Relaxed surfaces of NaLaTi2O6 (R32)

Miller indices refer to the conventional cell with roughly a = 5.5 Å, c = 13.3 Å. A slab's termination, or an adsorbate's site, needn't be the most stable one. Unless it was free, the lattice is the bulk crystal's, which may come from another functional.

A (01-15) slab (5 La, 5 Na, 30 O and 10 Ti atoms), relaxed in r2SCAN with the first 17 atoms held:
50
Lattice="5.4669 0 0 2.7335 9.0579 0 0 0 27.1355" pbc="T T F"
O 1.511 2.653 11.43
Ti 2.733 4.1 11.88
O 3.95 5.565 12.341
Na 2.733 0.809 12.469
O 5.178 0.809 12.469
O 6.683 5.111 12.597
Ti 5.467 6.576 13.058
O 4.245 8.023 13.509
O 3.034 3.276 13.632
La 5.467 3.276 13.632
O 6.978 7.586 13.755
Ti 2.733 9.034 14.205
O 1.216 1.44 14.666
Na 2.733 5.742 14.794
O 5.178 5.742 14.794
O 3.95 0.987 14.922
Ti 2.733 2.451 15.383
O 2.888 4.417 7.563
O 2.44 0.322 7.916
Na 0.062 0.168 7.978
Ti 2.775 5.858 8.576
O 7.029 7.265 8.677
O 5.754 2.395 8.948
La 2.677 2.53 8.915
O 4.286 6.738 9.078
Ti 5.484 8.32 9.299
O 3.963 0.592 10.05
O 2.373 4.97 10.135
O 1.206 0.158 10.266
Na 5.465 5.075 10.351
Ti 5.48 1.681 10.593
O 4.224 3.133 11.17
O 5.798 7.347 11.348
La 2.713 7.516 11.314
La 5.545 8.06 15.81
O 1.476 3.844 15.889
O 3.092 8.17 16.019
O 4.147 3.436 16.205
Ti 5.482 4.858 16.753
Na 5.442 1.591 16.987
O 6.717 6.323 17.124
O 2.326 1.549 17.161
O 3.883 5.899 17.48
Ti 2.791 7.44 17.644
O 6.873 8.779 18.073
La 2.665 3.835 18.262
O 5.798 3.961 18.274
Ti 2.668 0.595 18.695
O 4.018 8.416 18.677
O 2.893 2.029 19.694

A (02-21) slab (10 La, 10 Na, 60 O and 20 Ti atoms), relaxed in r2SCAN with the first 36 atoms held:
100
Lattice="9.4383 0 0 3.1666 10.4653 0 0 0 27.2942" pbc="T T F"
O 7.87 4.915 11.573
O 9.454 10.148 11.573
Ti 6.286 3.81 11.897
Ti 7.87 9.042 11.897
O 4.719 2.705 12.235
O 6.302 7.938 12.235
O 8.73 0.516 12.482
Na 9.438 2.856 12.482
O 10.314 5.749 12.482
Na 11.022 8.088 12.482
O 3.844 0.114 12.728
O 5.427 5.347 12.728
Ti 3.152 1.902 13.066
Ti 4.735 7.135 13.066
O 2.447 3.701 13.391
O 4.03 8.933 13.391
La 6.287 0.954 13.647
O 6.992 3.282 13.647
La 7.87 6.186 13.647
O 8.575 8.515 13.647
O 1.568 1.111 13.903
O 3.151 6.343 13.903
Ti 9.422 0.005 14.228
Ti 11.006 5.237 14.228
O 9.438 4.133 14.566
O 11.022 9.365 14.566
O 4.011 1.944 14.813
Na 4.719 4.284 14.813
O 5.595 7.177 14.813
Na 6.302 9.516 14.813
O 8.563 1.542 15.059
O 10.146 6.774 15.059
Ti 7.871 3.33 15.397
Ti 9.454 8.563 15.397
O 7.166 5.128 15.722
O 8.749 10.361 15.722
O 5.876 3.791 7.512
O 7.531 8.927 7.612
O 9.961 3.018 7.885
Na 10.896 5.115 8
Ti 4.614 4.46 8.544
O 3.822 6.135 8.479
O 2.404 0.825 8.589
Ti 6.201 9.582 8.574
La 7.759 3.273 8.761
O 3.184 3.425 9.042
O 8.426 5.555 9.026
La 9.36 8.752 9.04
O 6.853 0.566 9.056
Ti 1.47 2.36 9.216
O 4.83 8.551 9.248
O 10.878 6.818 9.527
Ti 3.186 7.551 9.66
O 9.44 1.394 9.979
O 5.51 4.433 10.138
O 7.178 9.654 10.133
Na 4.623 1.484 10.174
Na 6.402 6.645 10.218
O 11.805 9.222 10.202
O 10.332 4.088 10.316
Ti 7.818 0.555 10.593
Ti 9.334 5.675 10.578
O 7.139 2.345 11.026
O 8.691 7.549 11.003
O 2.321 1.909 11.313
La 2.999 4.584 11.343
O 3.714 6.983 11.277
La 4.626 10.17 11.338
La 3.189 7.382 15.947
La 1.738 2.478 15.964
O 2.27 4.781 15.984
O 3.923 9.774 16.017
O 6.327 2.581 16.232
O 7.965 7.777 16.32
Ti 4.754 1.491 16.666
Ti 6.407 6.555 16.753
O 4.663 5.837 16.999
O 3.116 0.433 17.069
Na 7.791 0.571 17.05
Na 9.513 5.663 17.143
O 8.777 3.385 17.164
O 10.44 8.712 17.157
O 3.9 3.079 17.316
Ti 4.683 9.951 17.637
O 5.757 8.401 17.814
O 0.734 1.222 18.067
Ti 3.203 4.702 18.078
O 5.603 0.978 18.217
O 2.334 6.527 18.243
O 7.059 5.933 18.29
La 8.077 9.195 18.261
La 6.311 3.648 18.533
Ti 9.565 2.834 18.726
O 1.584 3.933 18.698
Ti 11.193 8.191 18.747
O 3.354 9.115 18.804
Na 4.773 6.97 19.3
O 4.354 4.713 19.409
O 9.731 8.42 19.711
O 8.146 2.946 19.764

A (01-18) slab (7 La, 7 Na, 42 O and 14 Ti atoms), relaxed in r2SCAN:
70
Lattice="5.4669 0 0 0 13.3858 0 0 0 26.485" pbc="T T F"
O 5.392 2.512 7.304
O 0.173 8.99 7.431
Na 0.107 0.367 8.159
La 5.384 6.994 8.532
O 3.111 6.797 8.595
O 2.428 0.301 8.734
Ti 5.405 3.45 8.693
Ti 0.061 10.198 8.706
O 1.117 4.886 8.934
O 4.333 11.573 8.966
O 3.749 4.109 9.234
O 1.603 10.883 9.365
Ti 2.792 12.361 9.811
Ti 2.689 5.638 9.92
O 0.278 2.21 10.053
O 5.11 8.996 10.051
La 2.743 2.176 10.29
Na 2.734 8.963 10.3
O 1.437 6.947 10.724
O 3.982 0.172 10.868
O 4.234 6.453 10.948
O 1.249 13.134 11.03
Ti 0.03 1.017 11.648
O 2.417 4.459 11.63
Ti 5.451 7.753 11.678
O 3.098 11.041 11.651
Na 5.466 4.495 11.812
La 0.007 11.192 11.777
O 1.202 9.129 12.343
O 4.239 2.455 12.363
O 1.496 1.999 12.553
O 3.956 8.621 12.558
O 0.305 6.682 13.243
La 2.729 6.682 13.243
Ti 2.752 10.032 13.218
Na 2.75 13.375 13.243
O 5.186 13.375 13.243
Ti 2.752 3.332 13.267
O 3.956 4.743 13.927
O 1.496 11.365 13.932
O 1.202 4.235 14.142
O 4.239 10.909 14.122
La 0.007 2.172 14.708
Na 5.466 8.869 14.674
O 3.098 2.323 14.834
Ti 5.451 5.611 14.807
Ti 0.03 12.347 14.837
O 2.417 8.905 14.855
O 1.249 0.23 15.455
O 4.234 6.911 15.537
O 3.982 13.192 15.617
O 1.437 6.418 15.761
Na 2.734 4.401 16.185
La 2.743 11.188 16.195
O 5.11 4.368 16.434
O 0.278 11.154 16.432
Ti 2.689 7.726 16.565
Ti 2.792 1.004 16.674
O 1.603 2.482 17.12
O 3.749 9.255 17.251
O 4.333 1.791 17.519
O 1.117 8.478 17.551
Ti 0.061 3.166 17.78
Ti 5.405 9.914 17.792
O 2.428 13.064 17.751
O 3.111 6.568 17.89
La 5.384 6.37 17.953
Na 0.107 12.997 18.326
O 0.173 4.374 19.054
O 5.392 10.853 19.181
